Relaxed structures from a DFT study of CHCHCHCHCCHC adsorbed on Ru(10-11)

They can include metastable forms and reference structures, such as a clean host or a free molecule. Learned potentials proposed many of the starting structures, and made any amorphous part.

A slab (C7H5Ru56), relaxed in rev-vdW-DF2 with the first 28 atoms held:
68
Lattice="9.7555 0 0 -4.8777 9.4871 0 0 0 22.5" pbc="T T F"
Ru 3.493 0 6
Ru 8.371 1.355 6
Ru 3.493 2.711 6
Ru -1.385 4.066 6
Ru 3.493 5.421 6
Ru -1.385 6.777 6
Ru 3.493 8.132 6
Ru 0.866 0 6.343
Ru 5.743 1.355 6.343
Ru 0.866 2.711 6.343
Ru 5.744 4.066 6.343
Ru 0.866 5.421 6.343
Ru 5.744 6.777 6.343
Ru 0.866 8.132 6.343
Ru 7.241 0 8.058
Ru 2.363 1.355 8.058
Ru 7.241 2.711 8.058
Ru 2.363 4.066 8.058
Ru -2.515 5.421 8.058
Ru 2.363 6.777 8.058
Ru -2.515 8.132 8.058
Ru 4.614 0 8.401
Ru -0.264 1.355 8.401
Ru 4.614 2.711 8.401
Ru -0.264 4.066 8.401
Ru 4.614 5.421 8.401
Ru -0.264 6.777 8.401
Ru 4.614 8.132 8.401
Ru 6.105 1.353 10.121
Ru 6.115 4.078 10.126
Ru 1.238 5.428 10.086
Ru 6.103 6.776 10.142
Ru 1.208 8.137 10.144
Ru 1.203 0.008 10.157
Ru 1.215 2.723 10.165
Ru 8.343 0.002 10.504
Ru 3.469 1.357 10.481
Ru 8.347 2.708 10.5
Ru 3.496 4.054 10.457
Ru -1.377 5.423 10.456
Ru 3.471 6.777 10.486
Ru -1.418 8.132 10.484
Ru 0.118 6.771 12.133
Ru 5.006 8.131 12.146
Ru 0.102 9.451 12.129
Ru 0.158 1.355 12.191
Ru 5.071 2.728 12.154
Ru 0.095 4.058 12.2
Ru 4.985 5.436 12.2
Ru -2.526 6.797 12.428
Ru 2.323 8.088 12.411
Ru -2.53 9.478 12.417
Ru 7.256 1.253 12.522
Ru 2.422 2.68 12.485
Ru 2.31 5.427 12.45
Ru 7.263 4.139 12.604
C 3.697 4.117 13.318
C -0.974 3.465 13.861
C 5.913 3.419 13.991
C 8.614 2.027 14.146
C 4.81 4.384 14.192
H -0.24 1.462 14.481
C 6.13 2.155 14.612
C 7.383 1.475 14.679
H -0.711 4.101 14.728
H 4.784 5.086 15.037
H 5.289 1.685 15.139
H 7.423 0.532 15.229

A slab (C7H5Ru56), relaxed in rev-vdW-DF2 with the first 28 atoms held:
68
Lattice="9.7555 0 0 -4.8777 9.4871 0 0 0 22.5" pbc="T T F"
Ru 3.493 0 6
Ru 8.371 1.355 6
Ru 3.493 2.711 6
Ru -1.385 4.066 6
Ru 3.493 5.421 6
Ru -1.385 6.777 6
Ru 3.493 8.132 6
Ru 0.866 0 6.343
Ru 5.743 1.355 6.343
Ru 0.866 2.711 6.343
Ru 5.744 4.066 6.343
Ru 0.866 5.421 6.343
Ru 5.744 6.777 6.343
Ru 0.866 8.132 6.343
Ru 7.241 0 8.058
Ru 2.363 1.355 8.058
Ru 7.241 2.711 8.058
Ru 2.363 4.066 8.058
Ru -2.515 5.421 8.058
Ru 2.363 6.777 8.058
Ru -2.515 8.132 8.058
Ru 4.614 0 8.401
Ru -0.264 1.355 8.401
Ru 4.614 2.711 8.401
Ru -0.264 4.066 8.401
Ru 4.614 5.421 8.401
Ru -0.264 6.777 8.401
Ru 4.614 8.132 8.401
Ru 1.211 0.005 10.146
Ru 6.104 1.358 10.141
Ru 6.108 4.078 10.139
Ru 1.233 5.435 10.101
Ru 6.117 6.784 10.119
Ru 1.213 2.726 10.16
Ru 1.222 8.142 10.151
Ru 3.473 4.066 10.448
Ru 8.347 0.003 10.5
Ru 3.471 1.353 10.474
Ru 8.331 2.704 10.505
Ru -1.384 5.42 10.464
Ru 3.463 6.78 10.477
Ru -1.41 8.137 10.482
Ru 0.136 6.764 12.137
Ru 5.01 8.126 12.13
Ru 0.127 9.449 12.127
Ru 0.177 1.358 12.189
Ru 5.004 2.699 12.151
Ru 0.072 4.077 12.185
Ru 4.991 5.473 12.172
Ru 2.383 2.695 12.441
Ru -2.554 6.76 12.419
Ru 2.333 8.093 12.417
Ru -2.525 9.458 12.414
Ru 2.357 5.422 12.483
Ru 7.263 1.274 12.582
Ru 7.206 4.089 12.668
C 3.849 4.201 13.315
C -0.933 3.526 13.878
C -0.941 2.072 14.094
C 5.962 3.094 14.067
C 4.544 3.371 14.246
H 0.063 1.573 14.279
C 7.736 1.361 14.722
C 6.409 1.839 14.656
H -0.76 4.162 14.765
H 3.989 2.777 14.992
H 5.643 1.221 15.143
H 7.935 0.407 15.215

A slab (C7H5Ru56), relaxed in rev-vdW-DF2 with the first 28 atoms held:
68
Lattice="9.7555 0 0 -4.8777 9.4871 0 0 0 22.5" pbc="T T F"
Ru 3.493 0 6
Ru 8.371 1.355 6
Ru 3.493 2.711 6
Ru -1.385 4.066 6
Ru 3.493 5.421 6
Ru -1.385 6.777 6
Ru 3.493 8.132 6
Ru 0.866 0 6.343
Ru 5.743 1.355 6.343
Ru 0.866 2.711 6.343
Ru 5.744 4.066 6.343
Ru 0.866 5.421 6.343
Ru 5.744 6.777 6.343
Ru 0.866 8.132 6.343
Ru 7.241 0 8.058
Ru 2.363 1.355 8.058
Ru 7.241 2.711 8.058
Ru 2.363 4.066 8.058
Ru -2.515 5.421 8.058
Ru 2.363 6.777 8.058
Ru -2.515 8.132 8.058
Ru 4.614 0 8.401
Ru -0.264 1.355 8.401
Ru 4.614 2.711 8.401
Ru -0.264 4.066 8.401
Ru 4.614 5.421 8.401
Ru -0.264 6.777 8.401
Ru 4.614 8.132 8.401
Ru 6.131 1.352 10.106
Ru 6.119 4.071 10.149
Ru 6.099 6.783 10.147
Ru 1.201 8.135 10.147
Ru 1.202 0.005 10.166
Ru 1.241 2.723 10.168
Ru 1.222 5.421 10.183
Ru 3.475 4.096 10.44
Ru 8.358 0.004 10.495
Ru 3.471 1.348 10.468
Ru -1.38 2.722 10.477
Ru -1.394 5.408 10.502
Ru 3.458 6.793 10.463
Ru -1.413 8.146 10.506
Ru 5.005 0.016 12.133
Ru 5.017 2.658 12.115
Ru 4.987 5.468 12.146
Ru 4.996 8.114 12.139
Ru 0.152 1.359 12.18
Ru 0.08 4.074 12.236
Ru 0.102 6.809 12.16
Ru 7.216 1.304 12.405
Ru -2.523 6.811 12.426
Ru 2.323 8.149 12.412
Ru -2.516 9.456 12.443
Ru 2.458 2.643 12.542
Ru 7.189 4.073 12.524
Ru 2.365 5.48 12.502
C 5.391 4.005 13.538
C 1.229 1.775 13.931
C 2.944 4.081 13.983
C 4.299 4.579 14.244
C 0.195 2.743 14.259
C 0.449 4.162 14.41
C 1.79 4.734 14.524
H 1.467 0.994 14.677
H -0.745 2.394 14.713
H -0.346 4.726 14.907
H 4.452 5.292 15.068
H 1.905 5.56 15.24

A slab (C7H5Ru56), relaxed in rev-vdW-DF2 with the first 28 atoms held:
68
Lattice="9.7555 0 0 -4.8777 9.4871 0 0 0 22.5" pbc="T T F"
Ru 3.493 0 6
Ru 8.371 1.355 6
Ru 3.493 2.711 6
Ru -1.385 4.066 6
Ru 3.493 5.421 6
Ru -1.385 6.777 6
Ru 3.493 8.132 6
Ru 0.866 0 6.343
Ru 5.743 1.355 6.343
Ru 0.866 2.711 6.343
Ru 5.744 4.066 6.343
Ru 0.866 5.421 6.343
Ru 5.744 6.777 6.343
Ru 0.866 8.132 6.343
Ru 7.241 0 8.058
Ru 2.363 1.355 8.058
Ru 7.241 2.711 8.058
Ru 2.363 4.066 8.058
Ru -2.515 5.421 8.058
Ru 2.363 6.777 8.058
Ru -2.515 8.132 8.058
Ru 4.614 0 8.401
Ru -0.264 1.355 8.401
Ru 4.614 2.711 8.401
Ru -0.264 4.066 8.401
Ru 4.614 5.421 8.401
Ru -0.264 6.777 8.401
Ru 4.614 8.132 8.401
Ru 6.111 1.35 10.133
Ru 1.228 2.705 10.14
Ru 6.105 4.083 10.109
Ru 6.113 6.785 10.114
Ru 1.206 0.02 10.165
Ru 1.211 5.409 10.159
Ru 1.214 8.138 10.162
Ru 8.353 0 10.486
Ru 3.486 1.359 10.48
Ru 8.339 2.72 10.499
Ru 3.474 4.068 10.45
Ru -1.389 5.443 10.451
Ru 3.453 6.77 10.486
Ru -1.414 8.145 10.492
Ru 5.011 2.69 12.146
Ru 0.156 6.763 12.141
Ru 5.001 8.136 12.131
Ru 0.123 9.467 12.136
Ru 0.134 1.359 12.176
Ru 0.084 4.064 12.216
Ru 4.99 5.455 12.177
Ru 2.38 2.704 12.445
Ru -2.568 6.783 12.401
Ru 2.333 8.112 12.424
Ru -2.532 9.479 12.423
Ru 7.25 1.293 12.537
Ru 2.406 5.412 12.517
Ru 7.197 4.15 12.61
C 3.946 4.113 13.356
C 6.153 3.1 14.033
C -1.015 4.27 13.972
C -0.515 2.98 14.324
C 4.722 3.277 14.255
C 8.332 1.828 14.443
C 6.891 1.964 14.567
H -0.778 5.138 14.6
H 8.759 0.957 14.948
H 0.394 2.909 14.937
H 4.223 2.639 15.001
H 6.372 1.243 15.213
